Relaxed surfaces of ZnSc6N4 (I4/mmm)

Miller indices refer to the conventional cell with roughly a = 3.2 Å, c = 29.4 Å. A slab's termination, or an adsorbate's site, needn't be the most stable one. Unless it was free, the lattice is the bulk crystal's, which may come from another functional.

A (110) slab (20 N, 30 Sc and 5 Zn atoms), relaxed in r2SCAN:
55
Lattice="4.5318 0 0 -2.2659 14.6494 0 0 0 23.9635" pbc="T T F"
Sc 2.266 1.846 7.279
Sc 0 12.803 7.279
Zn 0 0 7.493
N 2.266 3.897 7.459
N 0 6.206 7.52
N 2.266 8.443 7.52
N 0 10.752 7.459
Sc 0 4.127 7.555
Sc 2.266 6.245 7.573
Sc 0 8.404 7.573
Sc 2.266 10.522 7.555
Zn 2.266 0 9.516
Sc 0 1.701 9.688
N 0 3.897 9.69
Sc 2.266 4.021 9.745
N 2.266 6.186 9.718
N 0 8.464 9.718
Sc 0 10.629 9.745
N 2.266 10.753 9.69
Sc 2.266 12.948 9.688
Sc 0 6.223 9.772
Sc 2.266 8.426 9.772
Zn 0 0 11.982
Sc 2.266 1.643 11.982
N 2.266 3.858 11.982
Sc 0 4.012 11.982
N 0 6.182 11.982
Sc 2.266 6.21 11.982
Sc 0 8.44 11.982
N 2.266 8.468 11.982
Sc 2.266 10.637 11.982
N 0 10.791 11.982
Sc 0 13.006 11.982
Sc 2.266 4.021 14.219
Sc 0 6.223 14.191
N 2.266 6.186 14.246
Sc 2.266 8.426 14.191
N 0 8.464 14.246
Sc 0 10.629 14.219
Sc 0 1.701 14.275
N 0 3.897 14.274
N 2.266 10.753 14.274
Sc 2.266 12.948 14.275
Zn 2.266 0 14.448
Sc 0 4.127 16.408
N 0 6.206 16.443
Sc 2.266 6.245 16.39
Sc 0 8.404 16.39
N 2.266 8.443 16.443
Sc 2.266 10.522 16.408
Zn 0 0 16.47
N 2.266 3.897 16.504
N 0 10.752 16.504
Sc 2.266 1.846 16.684
Sc 0 12.803 16.684

A (001) slab (4 N, 6 Sc and 1 Zn atoms), relaxed in r2SCAN with the first 4 atoms held:
11
Lattice="3.2044 0 0 0 3.2044 0 0 0 27.3691" pbc="T T F"
N 0 0 13.044
Sc 1.602 1.602 13.206
Sc 0 0 15.382
N 1.602 1.602 15.35
Sc 0 0 7.506
Zn 1.602 1.602 9.191
Sc 0 0 10.872
N 0 0 17.599
Sc 1.602 1.602 17.614
Sc 0 0 19.776
N 1.602 1.602 19.789

A (112) slab (40 N, 60 Sc and 10 Zn atoms), relaxed in r2SCAN:
110
Lattice="9.0635 0 0 0 14.8236 0 0 0 26.0962" pbc="T T F"
Zn 9.062 0.338 7.549
Sc 2.353 1.919 7.577
Sc 6.707 1.911 7.583
N 2.263 3.884 8.067
N 6.799 3.88 8.069
Sc 4.532 4.079 8.199
Sc 9.062 4.061 8.174
N -0.001 6.132 8.468
Sc 2.264 6.171 8.526
N 4.531 6.15 8.476
Sc 6.798 6.17 8.526
N 2.266 8.346 8.819
N 6.798 8.344 8.817
Sc -0.001 8.304 8.856
Sc 4.532 8.304 8.857
N 0 10.608 9.108
N 4.532 10.638 9.112
Sc 2.262 10.405 9.166
Sc 6.802 10.403 9.167
Sc 4.537 12.705 9.237
Sc 9.059 12.702 9.179
Zn 2.2 14.444 9.58
Zn 6.86 14.458 9.567
Sc 0.004 1.391 9.932
Sc 4.527 1.356 9.883
N 0 3.533 10.264
N 4.531 3.518 10.278
Sc 2.268 3.644 10.34
Sc 6.795 3.642 10.34
N 2.266 5.78 10.641
N 6.797 5.778 10.642
Sc 4.532 5.808 10.699
Sc 9.063 5.805 10.692
N 0 8.029 10.988
Sc 2.265 7.981 11.032
N 4.532 8.027 10.989
Sc 6.799 7.98 11.031
Sc 4.534 10.159 11.338
Sc 9.062 10.17 11.336
N 2.266 10.3 11.318
N 6.798 10.298 11.316
Sc 2.292 12.481 11.625
Sc 6.773 12.486 11.642
Zn 0.012 14.049 11.75
Zn 4.522 14.16 11.851
Sc 2.243 0.971 12.179
Sc 6.82 0.965 12.182
N 2.266 3.13 12.52
N 6.796 3.124 12.521
Sc 4.532 3.277 12.541
Sc 9.062 3.284 12.547
N -0.001 5.419 12.873
Sc 2.266 5.447 12.88
N 4.532 5.417 12.875
Sc 6.797 5.446 12.881
Sc 0.001 7.646 13.215
Sc 4.531 7.645 13.217
N 2.265 7.675 13.222
N 6.798 7.672 13.224
Sc 6.799 9.807 13.549
Sc 2.265 9.815 13.555
N 0.001 9.968 13.576
N 4.531 9.962 13.576
Sc 4.555 12.121 13.917
Sc 9.041 12.127 13.914
Zn 2.276 13.756 14.245
Zn 6.786 13.867 14.346
Sc 0.025 0.606 14.454
Sc 4.506 0.611 14.471
N -0.001 2.794 14.78
N 4.532 2.792 14.779
Sc 2.264 2.933 14.758
Sc 6.799 2.922 14.76
N 2.266 5.065 15.107
Sc 4.533 5.111 15.064
N 6.798 5.063 15.108
Sc 9.063 5.112 15.065
Sc 2.265 7.283 15.397
Sc 6.799 7.287 15.405
N 0 7.314 15.454
N 4.532 7.312 15.455
Sc 4.53 9.448 15.757
Sc 0.002 9.45 15.757
N 2.266 9.574 15.819
N 6.798 9.559 15.832
Sc 2.271 11.736 16.213
Sc 6.793 11.701 16.164
Zn 4.597 13.471 16.516
Zn 9.001 13.458 16.529
Sc 2.26 0.387 16.859
Sc 6.802 0.39 16.917
Sc 4.536 2.687 16.93
Sc 9.059 2.689 16.929
N 2.265 2.454 16.984
N 6.798 2.484 16.988
Sc 2.266 4.788 17.239
Sc 6.798 4.788 17.24
N 0 4.748 17.279
N 4.532 4.746 17.278
Sc -0.001 6.922 17.57
N 2.266 6.942 17.62
Sc 4.533 6.921 17.57
N 6.798 6.959 17.628
Sc 2.266 9.013 17.897
Sc 6.8 9.031 17.922
N 4.535 9.208 18.029
N 9.062 9.212 18.027
Sc 0.091 11.181 18.514
Sc 4.444 11.173 18.519
Zn 6.799 12.754 18.547

A (114) slab (20 N, 30 Sc and 5 Zn atoms), relaxed in r2SCAN:
55
Lattice="4.5318 0 0 2.2659 15.3344 0 0 0 26.8792" pbc="T T F"
Sc 2.266 0.648 7.305
N 2.266 2.483 8.105
Sc 4.532 2.637 8.265
Sc 2.266 4.648 8.919
N 4.532 4.633 8.864
Zn 4.532 13.553 9.102
Sc 2.266 15.034 9.441
N 2.266 6.747 9.535
Sc 4.532 6.704 9.566
N 4.532 1.753 10.231
Sc 2.266 8.73 10.182
N 4.532 8.943 10.171
Sc 2.266 1.854 10.319
Sc 4.532 11.004 10.58
N 2.266 3.928 10.946
Sc 4.532 3.948 11.003
Zn 2.266 12.656 11.115
N 4.532 6.098 11.634
Sc 2.266 6.048 11.667
Sc 4.532 14.288 11.757
Sc 4.532 8.157 12.293
N 2.266 8.296 12.296
N 2.266 1.024 12.397
Sc 4.532 1.165 12.436
Sc 2.266 10.403 12.906
N 4.532 3.226 13.094
Sc 2.266 3.257 13.105
Zn 4.532 11.986 13.44
N 2.266 5.412 13.785
Sc 4.532 5.381 13.774
Sc 2.266 13.569 13.974
Sc 2.266 7.473 14.443
N 4.532 7.614 14.482
N 4.532 0.342 14.584
Sc 2.266 0.481 14.586
Sc 4.532 9.684 15.122
N 2.266 2.54 15.246
Sc 4.532 2.59 15.212
Zn 2.266 11.316 15.764
Sc 2.266 4.69 15.876
N 4.532 4.71 15.933
Sc 4.532 12.968 16.299
Sc 4.532 6.784 16.561
N 2.266 6.885 16.648
N 4.532 15.029 16.708
Sc 2.266 15.243 16.698
Sc 2.266 1.934 17.313
N 4.532 1.891 17.344
Sc 2.266 8.939 17.438
Zn 4.532 10.419 17.777
N 2.266 4.005 18.015
Sc 4.532 3.99 17.96
Sc 2.266 6.001 18.615
N 4.532 6.156 18.774
Sc 4.532 7.99 19.574
